Relaxed point defects in W2SCl2 (Cmcm)

Each is one defect in a periodic cell, named by the atoms that it adds and removes. Nearby atoms may have rearranged, and its site needn't be the most stable one. Unless it was free, the lattice is the bulk crystal's, which may come from another functional.

One interstitial H atom (Cl36HS18W36, charge +1), loosely relaxed in r2SCAN+rVV10:
91
Lattice="0 0 -11.9628 8.1884 9.8431 0 8.1884 -9.8431 0" pbc="T T T"
W 8.194 -4.97 -11.258
Cl 5.68 -4.922 -11.289
Cl 10.707 -4.925 -11.278
Cl 2.514 -1.656 -11.29
Cl 13.865 -1.663 -11.289
Cl 5.679 1.629 -11.283
W 8.193 1.59 -11.261
Cl 10.706 1.63 -11.284
W 8.189 8.14 -11.27
W 1.31 0.512 -10.756
W 15.064 0.508 -10.758
W 6.881 3.8 -10.752
W 9.505 3.8 -10.752
W 6.88 -2.755 -10.741
W 9.504 -2.757 -10.737
S 8.185 -7.327 -10.393
S 8.193 -0.757 -10.372
S 8.193 5.8 -10.388
S 8.188 -3.955 -8.969
Cl 5.181 -2.155 -8.96
Cl 11.206 -2.157 -8.959
Cl 3.009 1.113 -8.971
Cl 13.356 1.097 -8.98
S 8.193 2.614 -8.978
Cl 5.171 4.403 -8.977
Cl 11.214 4.403 -8.975
S 8.188 9.168 -8.981
S 8.174 -7.326 -7.554
S 8.194 -0.763 -7.57
S 8.192 5.794 -7.573
W 6.885 -2.756 -7.198
W 9.499 -2.759 -7.204
W 1.305 0.507 -7.204
W 15.057 0.499 -7.21
W 6.88 3.796 -7.207
W 9.505 3.798 -7.205
W 8.196 -4.971 -6.682
Cl 5.673 -4.907 -6.659
Cl 10.706 -4.921 -6.657
Cl 2.513 -1.658 -6.674
Cl 13.866 -1.676 -6.68
Cl 5.678 1.625 -6.673
W 8.193 1.59 -6.694
Cl 10.707 1.626 -6.672
W 8.19 8.132 -6.694
W 8.174 -8.204 -5.282
Cl 5.686 -1.628 -5.301
W 8.195 -1.576 -5.291
Cl 10.708 -1.631 -5.31
Cl 2.495 1.637 -5.294
Cl 13.853 1.612 -5.309
Cl 5.678 4.915 -5.308
Cl 10.705 4.918 -5.306
W 8.192 4.955 -5.288
W 6.875 -3.773 -4.75
W 9.521 -3.76 -4.768
W 1.31 -0.552 -4.771
W 15.061 -0.561 -4.775
W 6.88 2.746 -4.774
W 9.505 2.748 -4.773
S 8.047 -5.834 -4.434
S 8.193 0.749 -4.402
S 8.192 7.295 -4.409
H 9.292 -5.592 -3.817
S 8.183 -9.207 -2.998
Cl 5.178 -4.382 -2.994
Cl 11.239 -4.375 -2.994
S 8.205 -2.592 -2.983
Cl 13.355 -1.157 -3.003
Cl 3.018 -1.147 -3.001
Cl 5.172 2.145 -2.999
Cl 11.212 2.147 -2.997
S 8.191 3.93 -2.997
S 8.192 -5.809 -1.568
S 8.193 0.748 -1.584
S 8.189 7.303 -1.59
W 6.887 -3.795 -1.211
W 9.507 -3.795 -1.203
W 1.311 -0.541 -1.223
W 15.062 -0.544 -1.224
W 6.88 2.748 -1.219
W 9.504 2.748 -1.219
W 8.186 -8.175 -0.712
Cl 5.684 -1.632 -0.669
W 8.196 -1.582 -0.688
Cl 10.708 -1.632 -0.662
Cl 2.511 1.632 -0.691
Cl 13.861 1.628 -0.692
Cl 5.678 4.918 -0.686
Cl 10.705 4.92 -0.687
W 8.192 4.959 -0.708

One interstitial H atom (Cl36HS18W36, charge -1), loosely relaxed in r2SCAN+rVV10:
91
Lattice="0 0 -11.9628 8.1884 9.8431 0 8.1884 -9.8431 0" pbc="T T T"
W 8.126 -4.968 -11.283
Cl 10.639 -4.982 -11.329
Cl 5.619 -4.867 -11.274
Cl 13.826 -1.63 -11.264
Cl 10.751 1.695 -11.261
W 8.148 8.187 -11.256
Cl 2.424 -1.752 -11.217
Cl 5.798 1.641 -11.169
W 8.255 1.622 -11.224
W 9.491 -2.787 -10.762
W 1.323 0.539 -10.788
W 6.873 -2.72 -10.739
W 15.04 0.55 -10.743
W 6.915 3.82 -10.707
W 9.528 3.857 -10.727
S 8.186 -7.305 -10.402
S 8.242 -0.748 -10.379
S 8.182 5.839 -10.36
S 8.172 -3.931 -8.975
Cl 11.211 -2.214 -8.976
Cl 5.17 -2.097 -8.965
S 8.179 9.239 -8.972
Cl 3.003 1.136 -8.942
Cl 13.333 1.155 -8.947
S 8.235 2.647 -8.945
Cl 5.177 4.408 -8.949
Cl 11.223 4.46 -8.936
S 8.168 -7.296 -7.551
S 8.211 -0.732 -7.56
S 8.185 5.821 -7.543
W 9.49 -2.756 -7.192
W 6.876 -2.722 -7.203
W 1.294 0.546 -7.184
W 15.049 0.547 -7.187
W 6.89 3.812 -7.18
W 9.512 3.833 -7.17
W 8.157 -4.953 -6.68
Cl 5.646 -4.883 -6.674
Cl 2.492 -1.634 -6.667
Cl 13.843 -1.63 -6.67
W 8.212 1.611 -6.662
W 8.166 8.18 -6.685
Cl 10.672 -4.935 -6.646
Cl 5.695 1.64 -6.648
Cl 10.723 1.665 -6.634
W 8.171 -8.146 -5.259
Cl 5.673 -1.584 -5.314
W 8.187 -1.573 -5.278
Cl 10.7 -1.641 -5.292
Cl 2.498 1.653 -5.266
Cl 13.847 1.668 -5.279
Cl 5.67 4.926 -5.289
W 8.184 4.987 -5.261
Cl 10.697 4.965 -5.269
W 6.848 -3.767 -4.772
W 9.466 -3.799 -4.758
W 1.285 -0.52 -4.757
W 15.045 -0.509 -4.757
W 6.892 2.765 -4.746
W 9.509 2.784 -4.741
S 8.138 -5.784 -4.401
S 8.213 0.77 -4.379
S 8.156 7.328 -4.401
S 8.175 -9.183 -2.976
Cl 11.159 -4.443 -2.992
Cl 5.11 -4.319 -3.01
S 8.154 -2.593 -2.992
Cl 2.97 -1.23 -3.038
Cl 13.319 -1.124 -3.01
Cl 5.205 2.164 -2.967
Cl 11.228 2.206 -2.976
S 8.187 3.957 -2.966
S 8.04 -5.757 -1.602
S 8.151 7.329 -1.577
S 8.237 0.781 -1.547
W 9.438 -3.822 -1.236
W 6.815 -3.743 -1.213
W 1.313 -0.522 -1.203
W 15.024 -0.518 -1.216
W 6.905 2.763 -1.169
W 9.525 2.8 -1.192
H 9.671 -7.528 -0.988
W 8.099 -8.095 -0.742
Cl 10.703 -1.676 -0.696
W 8.191 -1.577 -0.697
Cl 13.732 1.587 -0.653
W 8.186 5 -0.676
Cl 10.7 4.981 -0.678
Cl 5.675 -1.555 -0.647
Cl 5.672 4.916 -0.633
Cl 3.22 0.915 -0.481

One interstitial H atom (Cl36HS18W36, atomic moments summing to 0.9 μB), loosely relaxed in r2SCAN+rVV10:
91
Lattice="0 0 -11.9628 8.1884 9.8431 0 8.1884 -9.8431 0" pbc="T T T"
Cl 10.647 -4.979 -11.312
Cl 13.823 -1.606 -11.277
Cl 10.748 1.699 -11.257
W 8.142 8.192 -11.267
W 8.137 -4.978 -11.232
Cl 5.627 -4.882 -11.243
Cl 2.419 -1.758 -11.225
Cl 5.796 1.643 -11.169
W 8.253 1.624 -11.221
W 9.493 -2.787 -10.751
W 1.355 0.523 -10.775
W 15.037 0.569 -10.763
W 6.873 -2.726 -10.725
W 6.911 3.824 -10.712
W 9.525 3.862 -10.729
S 8.259 -7.342 -10.42
S 8.239 -0.752 -10.373
S 8.176 5.847 -10.368
S 8.174 -3.938 -8.963
Cl 11.203 -2.199 -8.97
Cl 5.177 -2.094 -8.958
Cl 13.347 1.171 -8.969
Cl 5.177 4.408 -8.951
S 8.172 9.239 -8.982
Cl 3.02 1.107 -8.941
S 8.232 2.653 -8.946
Cl 11.217 4.468 -8.937
S 8.165 -7.294 -7.589
S 8.21 -0.743 -7.55
S 8.181 5.828 -7.54
W 9.494 -2.763 -7.183
W 6.873 -2.731 -7.194
W 1.295 0.555 -7.191
W 15.046 0.562 -7.195
W 6.887 3.815 -7.179
W 9.51 3.837 -7.17
W 8.16 -4.964 -6.683
Cl 5.648 -4.892 -6.669
Cl 2.491 -1.623 -6.67
Cl 13.843 -1.613 -6.675
W 8.211 1.612 -6.665
W 8.166 8.188 -6.69
Cl 10.674 -4.94 -6.641
Cl 5.696 1.64 -6.649
Cl 10.722 1.668 -6.639
W 8.175 -8.126 -5.261
Cl 10.698 -1.651 -5.285
Cl 5.673 -1.598 -5.308
W 8.187 -1.581 -5.271
Cl 2.5 1.659 -5.28
Cl 13.85 1.676 -5.288
Cl 5.67 4.926 -5.284
W 8.183 4.986 -5.257
Cl 10.695 4.965 -5.267
W 6.846 -3.78 -4.765
W 1.29 -0.509 -4.766
W 15.046 -0.498 -4.767
W 9.47 -3.809 -4.75
W 6.89 2.762 -4.746
W 9.509 2.783 -4.744
S 8.141 -5.787 -4.375
S 8.213 0.766 -4.383
S 8.159 7.341 -4.409
S 8.182 -9.177 -2.987
Cl 11.154 -4.445 -2.976
Cl 5.113 -4.319 -2.995
S 8.151 -2.604 -2.98
Cl 2.96 -1.219 -3.03
Cl 13.33 -1.125 -3.021
Cl 5.206 2.153 -2.965
Cl 11.225 2.2 -2.978
S 8.187 3.953 -2.967
S 8.032 -5.747 -1.593
S 8.152 7.341 -1.583
S 8.236 0.773 -1.543
W 6.806 -3.754 -1.193
W 9.441 -3.832 -1.222
W 1.307 -0.511 -1.204
W 15.022 -0.513 -1.231
W 6.904 2.759 -1.171
W 9.524 2.796 -1.192
H 9.647 -7.524 -1.025
W 8.071 -8.069 -0.791
Cl 10.699 -1.686 -0.689
W 8.189 -1.584 -0.687
Cl 13.717 1.578 -0.675
W 8.186 4.997 -0.684
Cl 10.699 4.978 -0.683
Cl 5.673 -1.566 -0.632
Cl 5.674 4.916 -0.643
Cl 3.203 0.925 -0.464
